Relaxed crystal structures

BeGeAsP (Cc), relaxed in HSE06:
{"group": "Cc", "cell": {"a": 7.482, "b": 7.475, "c": 6.482, "beta": 125.21}, "sites": [["Be", "4a", 0, 0.1336, 0], ["Ge", "4a", 0.0136, 0.3803, 0.5003], ["As", "4a", 0.1179, 0.1102, 0.7505], ["P", "4a", 0.1451, 0.3622, 0.2502]]}

ZnGeP2 (I-42d), relaxed in HSE06:
{"group": "I-42d", "cell": {"a": 5.474, "c": 10.737}, "sites": [["Zn", "4a", 0, 0, 0], ["Ge", "4b", 0, 0, 0.5], ["P", "8d", 0.2575, 0.25, 0.125]]}

MgSnAsP (I212121), relaxed in HSE06:
{"group": "I2_12_12_1", "cell": {"a": 5.955, "b": 6.025, "c": 11.699}, "sites": [["Mg", "4c", 0, 0.25, 0.1167], ["Sn", "4c", 0, 0.25, 0.6233], ["As", "4a", 0.7546, 0, 0.25], ["P", "4b", 0.25, 0.9904, 0]]}

MgSnAsP (Cc), relaxed in HSE06:
{"group": "Cc", "cell": {"a": 8.478, "b": 8.48, "c": 7.198, "beta": 125.75}, "sites": [["Mg", "4a", 0, 0.1335, 0], ["Sn", "4a", 0.011, 0.3787, 0.5002], ["As", "4a", 0.1323, 0.1242, 0.7496], ["P", "4a", 0.1299, 0.3787, 0.2506]]}

MgSiAsP (Cc), relaxed in HSE06:
{"group": "Cc", "cell": {"a": 8.228, "b": 8.231, "c": 6.591, "beta": 127.77}, "sites": [["Mg", "4a", 0, 0.132, 0], ["Si", "4a", 0.0124, 0.3803, 0.4998], ["As", "4a", 0.1526, 0.1432, 0.7495], ["P", "4a", 0.113, 0.397, 0.2502]]}

BeGeP2 (I-42d), relaxed in HSE06:
{"group": "I-42d", "cell": {"a": 5.176, "c": 10.381}, "sites": [["Be", "4a", 0, 0, 0], ["Ge", "4b", 0, 0, 0.5], ["P", "8d", 0.2238, 0.25, 0.125]]}
